Relaxed structures from a DFT study of SiH3F adsorbed on Si/Ti-terminated Ti5Si3(0001)

They can include metastable forms and reference structures, such as a clean host or a free molecule. Learned potentials proposed many of the starting structures, and made any amorphous part.

A slab (FH3Si37Ti54, net moment 3.1 μB), relaxed in rev-vdW-DF2 with the first 48 atoms held:
95
Lattice="12.894 0 0 -6.447 11.1665 0 0 0 25" pbc="T T F"
Si 6.447 0.807 6
Si 2.525 1.458 6
Si 10.369 1.458 6
Ti 0 1.858 6
Ti 4.838 2.793 6
Ti 8.056 2.793 6
Si 0 4.529 6
Si 3.922 5.18 6
Si 8.972 5.18 6
Ti 6.447 5.58 6
Ti -1.609 6.515 6
Ti 1.609 6.515 6
Si 6.447 8.251 6
Si -2.525 8.902 6
Si 2.525 8.902 6
Ti 0 9.303 6
Ti -4.838 10.237 6
Ti 4.838 10.237 6
Ti 4.298 0 7.276
Ti 8.596 0 7.276
Ti -2.149 3.722 7.276
Ti 2.149 3.722 7.276
Ti -4.298 7.444 7.276
Ti 4.298 7.444 7.276
Ti 1.609 0.929 8.552
Ti 11.285 0.929 8.552
Ti 6.447 1.864 8.552
Si 3.922 2.264 8.552
Si 8.972 2.264 8.552
Si 0 2.915 8.552
Ti 4.838 4.651 8.552
Ti 8.056 4.651 8.552
Ti 0 5.586 8.552
Si -2.525 5.987 8.552
Si 2.525 5.987 8.552
Si 6.447 6.637 8.552
Ti -1.609 8.373 8.552
Ti 1.609 8.373 8.552
Ti 6.447 9.308 8.552
Si -3.922 9.709 8.552
Si 3.922 9.709 8.552
Si 0 10.36 8.552
Ti 4.298 0 9.829
Ti 8.596 0 9.829
Ti -2.149 3.722 9.829
Ti 2.149 3.722 9.829
Ti -4.298 7.444 9.829
Ti 4.298 7.444 9.829
Ti -0.005 1.813 11.033
Ti -4.851 10.245 11.04
Ti 4.874 10.264 11.033
Si 6.444 0.777 11.088
Si 2.554 1.474 11.1
Ti 4.865 2.808 11.081
Ti 8.021 2.814 11.079
Si -0.001 4.474 11.123
Si 3.9 5.193 11.08
Si 8.996 5.198 11.088
Ti 6.447 5.549 11.081
Ti -1.578 6.526 11.083
Ti 1.583 6.53 11.088
Si 6.447 8.218 11.1
Si -2.553 8.918 11.108
Si 2.572 8.931 11.123
Ti 0.006 9.271 11.083
Si 10.336 1.477 11.158
Ti 4.308 0.013 12.541
Ti 8.567 0.023 12.544
Ti 2.188 3.735 12.526
Ti 10.711 3.736 12.544
Ti 4.306 7.404 12.526
Ti 8.589 7.429 12.541
Ti 1.53 0.881 13.493
Ti 6.431 1.839 13.476
Ti 4.828 4.657 13.47
Ti 8.07 4.678 13.476
Ti -0.002 5.587 13.482
Ti -1.604 8.37 13.469
Ti 1.607 8.374 13.481
Ti 6.449 9.4 13.493
Si 0.008 2.933 13.551
Si -3.911 9.702 13.644
Si 3.911 9.693 13.551
Ti 11.277 0.934 13.663
Si 3.942 2.278 13.689
Si 8.919 2.295 13.671
Si -2.495 6.013 13.692
Si 2.49 6.006 13.697
Si 6.445 6.613 13.688
Si -0.008 10.32 13.692
H 1.357 1.094 15.313
H 6.179 9.444 15.314
Si -6.149 10.995 15.467
F 11.687 0.696 15.737
H -5.772 10.777 16.893

A slab (FH3Si37Ti54, net moment 2.5 μB), relaxed in rev-vdW-DF2 with the first 48 atoms held:
95
Lattice="12.894 0 0 -6.447 11.1665 0 0 0 25" pbc="T T F"
Si 6.447 0.807 6
Si 2.525 1.458 6
Si 10.369 1.458 6
Ti 0 1.858 6
Ti 4.838 2.793 6
Ti 8.056 2.793 6
Si 0 4.529 6
Si 3.922 5.18 6
Si 8.972 5.18 6
Ti 6.447 5.58 6
Ti -1.609 6.515 6
Ti 1.609 6.515 6
Si 6.447 8.251 6
Si -2.525 8.902 6
Si 2.525 8.902 6
Ti 0 9.303 6
Ti -4.838 10.237 6
Ti 4.838 10.237 6
Ti 4.298 0 7.276
Ti 8.596 0 7.276
Ti -2.149 3.722 7.276
Ti 2.149 3.722 7.276
Ti -4.298 7.444 7.276
Ti 4.298 7.444 7.276
Ti 1.609 0.929 8.552
Ti 11.285 0.929 8.552
Ti 6.447 1.864 8.552
Si 3.922 2.264 8.552
Si 8.972 2.264 8.552
Si 0 2.915 8.552
Ti 4.838 4.651 8.552
Ti 8.056 4.651 8.552
Ti 0 5.586 8.552
Si -2.525 5.987 8.552
Si 2.525 5.987 8.552
Si 6.447 6.637 8.552
Ti -1.609 8.373 8.552
Ti 1.609 8.373 8.552
Ti 6.447 9.308 8.552
Si -3.922 9.709 8.552
Si 3.922 9.709 8.552
Si 0 10.36 8.552
Ti 4.298 0 9.829
Ti 8.596 0 9.829
Ti -2.149 3.722 9.829
Ti 2.149 3.722 9.829
Ti -4.298 7.444 9.829
Ti 4.298 7.444 9.829
Ti -1.581 6.532 11.029
Ti 1.581 6.532 11.028
Ti 0 9.27 11.029
Si 6.447 0.759 11.122
Si 2.549 1.472 11.09
Si 10.343 1.472 11.091
Ti 0 1.826 11.086
Ti 4.865 2.809 11.082
Ti 8.029 2.809 11.08
Si 0 4.498 11.107
Si 3.881 5.204 11.122
Si 9.013 5.203 11.121
Ti 6.447 5.549 11.082
Si 6.447 8.223 11.09
Si -2.553 8.918 11.107
Si 2.552 8.918 11.107
Ti -4.866 10.254 11.084
Ti 4.866 10.254 11.086
Ti 4.268 -0.001 12.54
Ti -2.131 3.698 12.54
Ti 2.132 3.697 12.54
Ti -4.311 7.47 12.54
Ti 4.312 7.472 12.54
Ti 2.179 11.162 12.54
Ti 1.628 0.941 13.479
Ti 11.265 0.94 13.479
Ti 6.447 1.873 13.476
Ti 4.844 4.647 13.477
Ti 8.049 4.646 13.476
Ti 0 5.647 13.532
Ti -1.559 8.344 13.531
Ti 1.557 8.344 13.533
Ti 6.447 9.286 13.479
Si -2.538 5.979 13.594
Si 2.538 5.979 13.591
Si 0 10.376 13.594
Si 3.951 2.281 13.682
Si 8.944 2.28 13.678
Si 0 2.877 13.705
Si 6.447 6.604 13.682
Si -3.956 9.728 13.701
Si 3.956 9.729 13.705
H 0.008 5.809 15.383
Si -0.001 7.447 15.378
H -1.424 8.262 15.383
H 1.415 8.272 15.383
F -0.005 7.448 17.004

A slab (FH3Si37Ti54, net moment 2.8 μB), relaxed in rev-vdW-DF2 with the first 48 atoms held:
95
Lattice="12.894 0 0 -6.447 11.1665 0 0 0 25" pbc="T T F"
Si 6.447 0.807 6
Si 2.525 1.458 6
Si 10.369 1.458 6
Ti 0 1.858 6
Ti 4.838 2.793 6
Ti 8.056 2.793 6
Si 0 4.529 6
Si 3.922 5.18 6
Si 8.972 5.18 6
Ti 6.447 5.58 6
Ti -1.609 6.515 6
Ti 1.609 6.515 6
Si 6.447 8.251 6
Si -2.525 8.902 6
Si 2.525 8.902 6
Ti 0 9.303 6
Ti -4.838 10.237 6
Ti 4.838 10.237 6
Ti 4.298 0 7.276
Ti 8.596 0 7.276
Ti -2.149 3.722 7.276
Ti 2.149 3.722 7.276
Ti -4.298 7.444 7.276
Ti 4.298 7.444 7.276
Ti 1.609 0.929 8.552
Ti 11.285 0.929 8.552
Ti 6.447 1.864 8.552
Si 3.922 2.264 8.552
Si 8.972 2.264 8.552
Si 0 2.915 8.552
Ti 4.838 4.651 8.552
Ti 8.056 4.651 8.552
Ti 0 5.586 8.552
Si -2.525 5.987 8.552
Si 2.525 5.987 8.552
Si 6.447 6.637 8.552
Ti -1.609 8.373 8.552
Ti 1.609 8.373 8.552
Ti 6.447 9.308 8.552
Si -3.922 9.709 8.552
Si 3.922 9.709 8.552
Si 0 10.36 8.552
Ti 4.298 0 9.829
Ti 8.596 0 9.829
Ti -2.149 3.722 9.829
Ti 2.149 3.722 9.829
Ti -4.298 7.444 9.829
Ti 4.298 7.444 9.829
Ti 4.879 2.812 11.034
Ti 8.015 2.812 11.033
Ti 6.447 5.565 11.041
Si 2.573 1.484 11.123
Si 10.32 1.484 11.123
Ti 0 1.829 11.089
Si 0 4.505 11.08
Si 3.892 5.197 11.101
Si 9.001 5.197 11.1
Ti -1.582 6.532 11.081
Ti 1.581 6.532 11.079
Si 6.447 8.22 11.108
Si -2.554 8.915 11.089
Si 2.552 8.914 11.088
Ti 0 9.263 11.081
Ti -4.862 10.259 11.081
Ti 4.862 10.259 11.083
Si 6.447 0.77 11.156
Ti -2.117 3.75 12.527
Ti 2.116 3.748 12.527
Ti -4.283 7.445 12.541
Ti 4.283 7.447 12.541
Ti -2.14 11.132 12.544
Ti 2.141 11.13 12.544
Ti 1.609 0.926 13.481
Ti 11.284 0.927 13.482
Ti 4.916 4.608 13.492
Ti 7.976 4.607 13.492
Ti 0 5.576 13.47
Ti -1.639 8.372 13.476
Ti 1.639 8.372 13.476
Ti 6.447 9.316 13.468
Si 3.902 2.263 13.552
Si 8.992 2.262 13.55
Si 6.447 6.65 13.646
Ti 6.447 1.856 13.661
Si 0 2.874 13.7
Si -2.503 5.997 13.688
Si 2.504 5.997 13.685
Si -3.959 9.722 13.687
Si 3.96 9.722 13.691
Si 0 10.297 13.676
H 4.82 4.351 15.313
H 8.073 4.351 15.313
Si 6.446 4.067 15.466
F 6.446 2.33 15.738
H 6.447 4.507 16.891
